Relaxed surfaces of HfB2Ni (Cmcm)

Miller indices refer to the conventional cell with roughly a = 3.4 Å, b = 14.3 Å, c = 3.3 Å. A slab's termination, or an adsorbate's site, needn't be the most stable one. Unless it was free, the lattice is the bulk crystal's, which may come from another functional.

A (131) slab (20 B, 10 Hf and 10 Ni atoms), relaxed in r2SCAN:
40
Lattice="4.7416 0 0 1.0016 7.9797 0 0 0 24.4483" pbc="T T F"
B 4.161 4.088 7.642
B 5.311 7.045 7.824
Hf 1.782 4.921 7.923
Ni 0.613 2.498 7.996
Ni 3.045 2.511 7.992
Hf 2.904 7.897 8.107
B 4.283 0.726 8.304
B 4.164 5.753 8.256
B 1.923 3.045 9.572
B 3.036 6.025 9.786
Ni 3.184 1.346 10.066
Ni 0.811 1.375 10.085
Hf 4.302 3.87 10.068
Hf 5.411 6.835 10.235
B 1.927 4.684 10.403
B 3.044 7.646 10.572
B 4.426 1.979 11.717
B 0.806 4.966 11.911
Hf 2.061 2.799 12.117
Ni 0.931 0.294 12.219
Ni 3.299 0.309 12.229
Hf 3.171 5.784 12.332
B 4.425 3.618 12.537
B 5.547 6.604 12.732
B 2.188 0.937 13.876
B 3.305 3.899 14.046
Hf 4.562 1.749 14.214
Hf 0.93 4.713 14.381
Ni 2.047 7.238 14.382
Ni 4.421 7.209 14.363
B 2.196 2.558 14.662
B 3.309 5.538 14.876
B 5.691 7.858 16.145
B 1.068 2.83 16.192
Hf 2.327 0.686 16.341
Hf 3.449 3.662 16.525
Ni 2.187 6.073 16.456
Ni 4.619 6.086 16.453
B 4.663 1.539 16.624
B 1.07 4.495 16.806

A (150) slab (20 B, 10 Hf and 10 Ni atoms), relaxed in r2SCAN:
40
Lattice="3.265 0 0 0 11.1783 0 0 0 24.8767" pbc="T T F"
Ni 2.449 8.818 7.608
B 0.816 4.283 7.845
B 2.449 11.013 7.762
Hf 0.816 1.75 8.044
Hf 2.449 6.08 8.076
B 2.449 3.657 8.325
B 0.816 8.028 8.43
Ni 0.816 10.256 8.524
Ni 2.449 0.33 9.768
B 2.449 2.485 9.766
B 0.816 6.892 9.849
Hf 0.816 4.395 10.247
Hf 2.449 8.794 10.272
B 2.449 6.302 10.556
B 0.816 10.699 10.682
Ni 0.816 1.705 10.783
Ni 2.449 2.988 11.922
B 2.449 5.173 11.999
B 0.816 9.542 12.076
Hf 0.816 7.059 12.373
Hf 2.449 0.271 12.503
B 2.449 8.966 12.801
B 0.816 2.158 12.878
Ni 0.816 4.343 12.955
Ni 2.449 5.625 14.094
B 2.449 7.809 14.194
B 0.816 1.029 14.32
Hf 2.449 2.935 14.63
Hf 0.816 9.714 14.604
B 2.449 0.438 15.028
B 0.816 4.845 15.111
Ni 0.816 7 15.109
Ni 2.449 8.252 16.353
B 2.449 10.48 16.447
B 0.816 3.673 16.552
Hf 0.816 1.25 16.801
Hf 2.449 5.58 16.832
B 2.449 3.047 17.032
B 0.816 7.495 17.115
Ni 0.816 9.691 17.269

A (151) slab (24 B, 12 Hf and 12 Ni atoms), relaxed in r2SCAN with the first 20 atoms held:
48
Lattice="4.7416 0 0 -1.4917 9.279 0 0 0 25.5282" pbc="T T F"
Hf 0.685 5.421 10.735
B 4.425 0.351 11.147
Ni -0.562 7.87 11.226
Ni 1.809 7.884 11.238
B 3.055 6.125 11.318
Hf 2.054 1.055 11.73
B 0.807 3.217 11.983
B 4.425 1.748 12.304
Hf 3.178 3.91 12.558
Ni 1.931 6.36 13.05
B 0.685 8.119 12.97
B 0.807 4.614 13.141
Ni -0.44 6.374 13.062
Hf 3.055 8.823 13.553
B 3.3 1.706 13.807
B 2.176 0.238 14.128
Hf 0.93 2.4 14.381
B 3.178 6.609 14.793
Ni -0.317 4.849 14.873
Ni 2.054 4.864 14.885
Ni 0.683 1.821 7.628
Ni 3.065 1.77 7.644
B 4.169 3.366 7.606
B 4.312 0.27 7.891
Hf 1.799 4.144 8.104
B 0.573 6.172 8.48
B -0.576 4.816 8.605
Hf 2.924 6.962 8.909
B 1.935 1.882 9.297
Ni 0.829 0.106 9.371
Ni 3.151 0.083 9.393
B 0.554 7.616 9.426
Hf 4.309 2.572 9.946
B 3.051 4.735 10.166
B 1.934 3.277 10.456
B 3.297 3.115 15.008
Hf 0.814 7.322 15.314
B 1.057 0.19 15.617
B 3.185 8.013 15.922
Hf 3.422 0.895 16.235
Ni -0.156 3.304 16.674
Ni 2.158 3.288 16.682
B 1.029 1.569 16.768
B 0.935 5.094 16.764
Hf 3.298 5.837 17.141
B 2.059 7.964 17.402
B 0.937 6.617 17.609
Hf -0.292 8.68 17.874

A (111) slab (20 B, 10 Hf and 10 Ni atoms), relaxed in r2SCAN:
40
Lattice="4.7416 0 0 -1.2467 7.2433 0 0 0 26.2557" pbc="T T F"
B -0.557 4.775 7.652
Hf 1.805 5.607 7.739
B -0.565 6.425 7.966
Ni 0.627 3.332 8.445
Ni 3.052 3.344 8.445
B 3.032 7.242 9.044
Hf 1.899 0.891 9.25
B 4.265 1.795 9.269
B 1.922 4.321 9.809
Hf -0.448 5.207 10.074
B 1.92 6.114 10.145
Ni 0.804 2.849 10.778
Ni 3.182 2.829 10.777
B 0.804 6.838 11.436
Hf 4.417 0.484 11.585
B 2.048 1.373 11.727
B -0.317 3.919 12.185
Hf 2.047 4.823 12.336
B -0.321 5.723 12.487
Ni 0.933 2.453 13.125
Ni 3.297 2.468 13.131
B 3.304 6.442 13.769
Hf 2.183 0.098 13.92
B 4.547 1.002 14.071
B 2.182 3.549 14.528
Hf -0.187 4.438 14.671
B 2.179 5.327 14.82
Ni 1.048 2.092 15.479
Ni 3.426 2.072 15.477
B 1.064 6.051 16.11
Hf 3.432 6.958 16.182
B 2.308 0.6 16.446
B -0.035 3.127 16.987
Hf 2.332 4.03 17.006
B -0.049 4.923 17.211
Ni 1.178 1.577 17.811
Ni 3.603 1.589 17.811
B 3.549 5.74 18.29
Hf 1.179 6.558 18.517
B 0.046 0.147 18.604

A (101) slab (36 B, 18 Hf and 18 Ni atoms), relaxed in r2SCAN:
72
Lattice="4.7416 0 0 0 14.2918 0 0 0 24.4705" pbc="T T F"
Ni 0.671 10.709 7.495
Ni 3.041 10.728 7.495
Hf 3.054 1.371 7.614
B 0.67 2.172 7.636
B 3.041 4.974 7.636
Hf 0.684 5.775 7.614
B 0.677 0.518 7.675
B 3.048 6.628 7.675
Ni 1.827 3.564 8.519
Ni 4.197 3.582 8.519
B 4.185 7.627 8.62
B 4.189 9.451 8.592
B 1.818 11.986 8.592
B 1.815 13.811 8.62
Hf 1.825 8.521 8.676
Hf 4.196 12.917 8.676
B 2.929 2.277 9.847
B 0.558 4.869 9.847
B 2.937 0.46 9.88
Hf 0.569 1.384 9.946
Hf 2.94 5.762 9.946
B 0.566 6.686 9.88
Ni 0.562 10.716 9.861
Ni 2.932 10.722 9.861
Ni 1.693 3.581 11.022
Ni 4.064 3.565 11.022
B 1.689 7.614 11.039
Hf 4.058 8.516 11.037
B 1.687 9.427 11.036
B 4.058 12.011 11.036
Hf 1.687 12.921 11.037
B 4.06 13.823 11.039
B 0.44 0.451 12.235
Hf 2.81 1.376 12.235
B 0.44 2.296 12.235
B 2.81 4.849 12.235
Hf 0.44 5.77 12.235
B 2.81 6.695 12.235
Ni 0.44 10.728 12.235
Ni 2.81 10.709 12.235
Ni 1.557 3.565 13.448
Ni 3.928 3.581 13.448
B 3.932 7.614 13.431
Hf 1.563 8.516 13.433
B 3.934 9.427 13.435
B 1.563 12.011 13.435
Hf 3.933 12.921 13.433
B 1.561 13.823 13.431
Hf 0.31 1.384 14.525
Hf 2.681 5.762 14.525
B 2.684 0.46 14.591
B 2.692 2.277 14.624
B 0.321 4.869 14.624
B 0.313 6.686 14.591
Ni 0.317 10.716 14.61
Ni 2.688 10.722 14.61
Hf 3.795 8.521 15.794
Hf 1.425 12.917 15.794
B 1.435 7.627 15.85
B 1.432 9.451 15.878
B 3.803 11.986 15.878
B 3.806 13.811 15.85
Ni 1.423 3.582 15.952
Ni 3.794 3.564 15.952
B 0.202 0.518 16.795
B 0.209 2.172 16.835
B 2.58 4.974 16.835
B 2.573 6.628 16.795
Hf 2.566 1.371 16.856
Hf 0.195 5.775 16.856
Ni 0.209 10.709 16.975
Ni 2.579 10.728 16.975

A (151) slab (48 B, 24 Hf and 24 Ni atoms), relaxed in r2SCAN:
96
Lattice="4.7416 0 0 1.7581 18.5579 0 0 0 26.1112" pbc="T T F"
Ni 0.679 1.83 7.626
B 4.166 3.376 7.616
Ni 3.064 1.774 7.653
B 4.31 0.269 7.874
Hf 1.801 4.149 8.123
Hf 5.032 13.333 8.245
B 5.31 6.197 8.487
B 3.808 15.363 8.524
B 4.169 4.829 8.615
B 2.679 14.042 8.73
Hf 6.181 16.18 8.915
Hf 2.926 6.956 8.963
Ni 0.834 0.093 9.34
B 1.933 1.884 9.298
B 5.295 7.692 9.329
Ni 3.154 0.059 9.377
Ni 1.648 9.463 9.427
Ni 4.074 9.484 9.411
B 5.207 11.187 9.355
B 3.807 16.851 9.419
Hf 4.313 2.577 9.948
Hf 2.807 11.856 9.893
B 3.051 4.737 10.177
B 1.552 14.004 10.208
B 1.934 3.279 10.467
B 5.175 12.556 10.511
Hf 0.677 5.422 10.781
Hf 3.926 14.686 10.829
B 4.431 0.336 11.106
B 2.933 9.638 11.084
Ni 1.812 7.895 11.214
Ni 4.188 7.893 11.18
Ni 2.685 17.155 11.196
Ni 5.05 17.153 11.234
B 3.055 6.135 11.294
B 1.55 15.405 11.325
Hf 2.053 1.07 11.718
Hf 5.307 10.357 11.722
B 0.809 3.217 12.005
B 4.043 12.49 12.01
B 4.428 1.75 12.292
B 2.928 11.036 12.29
Hf 3.174 3.916 12.585
Hf 1.681 13.187 12.611
B 5.434 8.139 12.928
Ni 1.94 6.356 13.042
Ni 4.307 6.385 13.034
B 3.931 17.399 12.955
Ni 5.176 15.628 13.077
Ni 2.802 15.657 13.069
B 0.811 4.614 13.156
B 4.049 13.874 13.183
Hf 3.06 8.825 13.5
Hf 6.309 18.096 13.526
B 3.298 1.705 13.82
B 1.813 10.977 13.821
B 2.175 0.238 14.106
B 5.441 9.522 14.101
Hf 0.93 2.385 14.393
Hf 4.176 11.656 14.389
B 3.192 6.608 14.786
B 1.686 15.878 14.817
Ni 2.056 4.858 14.915
Ni 4.433 4.86 14.877
Ni 2.929 14.118 14.897
Ni 5.295 14.119 14.931
B 3.294 3.118 15.005
B 1.809 12.375 15.027
Hf 0.815 7.327 15.282
Hf 4.065 16.591 15.33
B 1.049 0.175 15.644
B 4.308 9.457 15.601
B 3.189 8.009 15.904
B 1.69 17.275 15.934
Hf 3.412 0.878 16.163
Hf 1.935 10.156 16.218
Ni 4.571 3.396 16.734
B 0.935 5.161 16.692
Ni 3.094 12.549 16.684
Ni 5.409 12.529 16.701
B 1.051 1.571 16.813
Ni 2.15 3.361 16.771
B 4.276 10.826 16.756
B 4.188 14.321 16.782
Hf 1.816 15.056 17.148
Hf 3.302 5.833 17.197
B 2.062 7.971 17.382
B 5.314 17.184 17.497
B 0.934 6.65 17.588
B 4.173 15.815 17.624
Hf 4.451 8.68 17.866
Hf 2.941 17.864 17.988
B 3.415 3.186 18.237
B 3.559 0.079 18.495
Ni 2.305 1.625 18.485
Ni 4.661 1.68 18.458
